Relaxed crystal structures

TlBa2CuHgO5 (I4mm), relaxed in r2SCAN:
{"group": "I4mm", "cell": {"a": 3.933, "c": 22.804}, "sites": [["Tl", "2a", 0, 0, 0], ["Ba", "2a", 0, 0, 0.2192], ["Ba", "2a", 0, 0, 0.3855], ["Cu", "2a", 0, 0, 0.8101], ["Hg", "2a", 0, 0, 0.5937], ["O", "2a", 0, 0, 0.506], ["O", "2a", 0, 0, 0.6801], ["O", "2a", 0, 0, 0.9012], ["O", "4b", 0, 0.5, 0.3004]]}

Ce2Cu2Hg (Cmmm), relaxed in r2SCAN:
{"group": "Cmmm", "cell": {"a": 4.295, "b": 14.261, "c": 3.743}, "sites": [["Ce", "4i", 0, 0.13, 0], ["Cu", "4j", 0, 0.2955, 0.5], ["Hg", "2c", 0.5, 0, 0.5]]}

Ce2Cu2Hg (Cmmm), relaxed in HSE06:
{"group": "Cmmm", "cell": {"a": 4.424, "b": 14.557, "c": 3.647}, "sites": [["Ce", "4i", 0, 0.1274, 0], ["Cu", "4j", 0, 0.2958, 0.5], ["Hg", "2c", 0.5, 0, 0.5]]}

ThCu5Hg (Pnma), relaxed in r2SCAN:
{"group": "Pnma", "cell": {"a": 8.281, "b": 5.067, "c": 10.457}, "sites": [["Th", "4c", 0.2449, 0.25, 0.0636], ["Cu", "4c", 0.0839, 0.25, 0.5157], ["Cu", "4c", 0.1834, 0.25, 0.7441], ["Cu", "4c", 0.4419, 0.25, 0.6116], ["Cu", "8d", 0.0669, 0.5004, 0.3144], ["Hg", "4c", 0.3624, 0.25, 0.3652]]}

Pd4CuHg3 (P4/mmm), relaxed in r2SCAN:
{"group": "P4/mmm", "cell": {"a": 3.04, "c": 14.188}, "sites": [["Pd", "2g", 0, 0, 0.1032], ["Pd", "2g", 0, 0, 0.3669], ["Cu", "1c", 0.5, 0.5, 0], ["Hg", "1d", 0.5, 0.5, 0.5], ["Hg", "2h", 0.5, 0.5, 0.2339]]}

ScCu4Hg (F-43m), relaxed in r2SCAN:
{"group": "F-43m", "cell": {"a": 6.987}, "sites": [["Sc", "4a", 0, 0, 0], ["Cu", "16e", 0.6249, 0.6249, 0.6249], ["Hg", "4c", 0.25, 0.25, 0.25]]}

SmCu4Hg (F-43m), relaxed in r2SCAN:
{"group": "F-43m", "cell": {"a": 7.207}, "sites": [["Sm", "4a", 0, 0, 0], ["Cu", "16e", 0.6239, 0.6239, 0.6239], ["Hg", "4c", 0.25, 0.25, 0.25]]}

ErCu4Hg (F-43m), relaxed in r2SCAN:
{"group": "F-43m", "cell": {"a": 7.103}, "sites": [["Er", "4a", 0, 0, 0], ["Cu", "16e", 0.6245, 0.6245, 0.6245], ["Hg", "4c", 0.25, 0.25, 0.25]]}

ThCu4Hg (F-43m), relaxed in r2SCAN:
{"group": "F-43m", "cell": {"a": 7.295}, "sites": [["Th", "4a", 0, 0, 0], ["Cu", "16e", 0.6236, 0.6236, 0.6236], ["Hg", "4c", 0.25, 0.25, 0.25]]}

Cu2Hg3P10 (R3m), relaxed in r2SCAN:
{"group": "R3m", "cell": {"a": 7.425, "c": 18.324}, "sites": [["Cu", "3a", 0, 0, 0], ["Cu", "3a", 0, 0, 0.3786], ["Hg", "9b", 0.1272, 0.8728, 0.8478], ["P", "3a", 0, 0, 0.5069], ["P", "9b", 0.1658, 0.8342, 0.7054], ["P", "9b", 0.1713, 0.8287, 0.3365], ["P", "9b", 0.1742, 0.8258, 0.2169]]}
